Relaxed surfaces of Fe2Ir2Mg (P4/nmm)

Miller indices refer to the conventional cell with roughly a = 3.0 Å, c = 15.9 Å. A slab's termination, or an adsorbate's site, needn't be the most stable one. Unless it was free, the lattice is the bulk crystal's, which may come from another functional.

A (001) slab (4 Fe, 4 Ir and 2 Mg atoms, net moment 16 μB), relaxed in r2SCAN:
10
Lattice="3.0018 0 0 0 3.0018 0 0 0 27.9996" pbc="T T F"
Mg 0.75 0.75 7.201
Ir 2.251 2.251 8.8
Fe 0.75 0.75 10.249
Ir 2.251 2.251 11.789
Fe 0.75 0.75 13.291
Fe 2.251 2.251 14.709
Ir 0.75 0.75 16.21
Fe 2.251 2.251 17.751
Ir 0.75 0.75 19.199
Mg 2.251 2.251 20.799
